Relaxed point defects in YTaC2 (Fd-3m)

Each is one defect in a periodic cell, named by the atoms that it adds and removes. Nearby atoms may have rearranged, and its site needn't be the most stable one. Unless it was free, the lattice is the bulk crystal's, which may come from another functional.

One interstitial He atom (C8HeTa4Y4), relaxed in r2SCAN with the lattice free:
17
Lattice="4.7512 -0.0043 -4.7513 -4.7512 -4.7513 -0.0042 -0.0042 4.7513 -4.7512" pbc="T T T"
Y 0.008 0.001 -9.487
Y 2.345 2.339 -9.484
Y 2.348 0.001 -7.147
Y 0.008 2.342 -7.147
C -0.098 -0.104 -7.041
C 2.466 2.459 -7.013
C -0.122 -2.292 -4.853
C -2.285 -0.129 -4.854
Ta -2.34 -2.347 -4.799
Ta 0.037 0.03 -4.73
C 2.236 0.102 -4.619
C 0.109 2.229 -4.619
C -2.515 -2.522 -2.497
C 0.135 0.128 -2.518
Ta 2.347 0.03 -2.421
Ta 0.038 2.339 -2.421
He -1.184 -1.191 -1.199
